Relaxed crystal structures

MnF2 (Pnma), relaxed in r2SCAN+U:
{"group": "Pnma", "cell": {"a": 5.578, "b": 3.468, "c": 6.711}, "sites": [["Mn", "4c", 0.2436, 0.25, 0.0988], ["F", "4c", 0.137, 0.25, 0.4141], ["F", "4c", 0.5055, 0.25, 0.6543]]}

AgMnF3 (R3m), relaxed in r2SCAN+U:
{"group": "R3m", "cell": {"a": 5.795, "c": 7.36}, "sites": [["Ag", "3a", 0, 0, 0], ["Mn", "3a", 0, 0, 0.4514], ["F", "9b", 0.1613, 0.8387, 0.2705]]}

AgMnF3 (R3m), relaxed in r2SCAN+U:
{"group": "R3m", "cell": {"a": 3.694, "c": 19.318}, "sites": [["Ag", "3a", 0, 0, 0.5], ["Mn", "3a", 0, 0, 0.0002], ["F", "3a", 0, 0, 0.1028], ["F", "3a", 0, 0, 0.8977], ["F", "3a", 0, 0, 0.3344]]}

MnGaF3 (Cmcm), relaxed in r2SCAN+U:
{"group": "Cmcm", "cell": {"a": 3.274, "b": 11.343, "c": 8.254}, "sites": [["Ga", "4c", 0, 0.2899, 0.25], ["Mn", "4a", 0, 0, 0], ["F", "4c", 0, 0.9477, 0.25], ["F", "8f", 0, 0.6188, 0.4985]]}

AgMnF3 (C2/m), relaxed in r2SCAN+U:
{"group": "C2/m", "cell": {"a": 9.68, "b": 3.256, "c": 9.001, "beta": 98.71}, "sites": [["Ag", "4i", 0.0962, 0, 0.3926], ["Mn", "4i", 0.8263, 0, 0.152], ["F", "4i", 0.1846, 0, 0.0874], ["F", "4i", 0.7802, 0, 0.3685], ["F", "4i", 0.4637, 0, 0.2159]]}

AgMnF3 (C2/m), relaxed in r2SCAN+U:
{"group": "C2/m", "cell": {"a": 10.476, "b": 3.255, "c": 8.792, "beta": 114.78}, "sites": [["Ag", "4i", 0.5585, 0, 0.3796], ["Mn", "4i", 0.7181, 0, 0.1506], ["F", "4i", 0.3432, 0, 0.1166], ["F", "4i", 0.8454, 0, 0.4027], ["F", "4i", 0.1046, 0, 0.1796]]}

AgMnF3 (I4/mcm), relaxed in HSE06:
{"group": "I4/mcm", "cell": {"a": 5.772, "c": 8.298}, "sites": [["Ag", "4b", 0, 0.5, 0.25], ["Mn", "4c", 0, 0, 0], ["F", "4a", 0, 0, 0.25], ["F", "8h", 0.176, 0.676, 0]]}
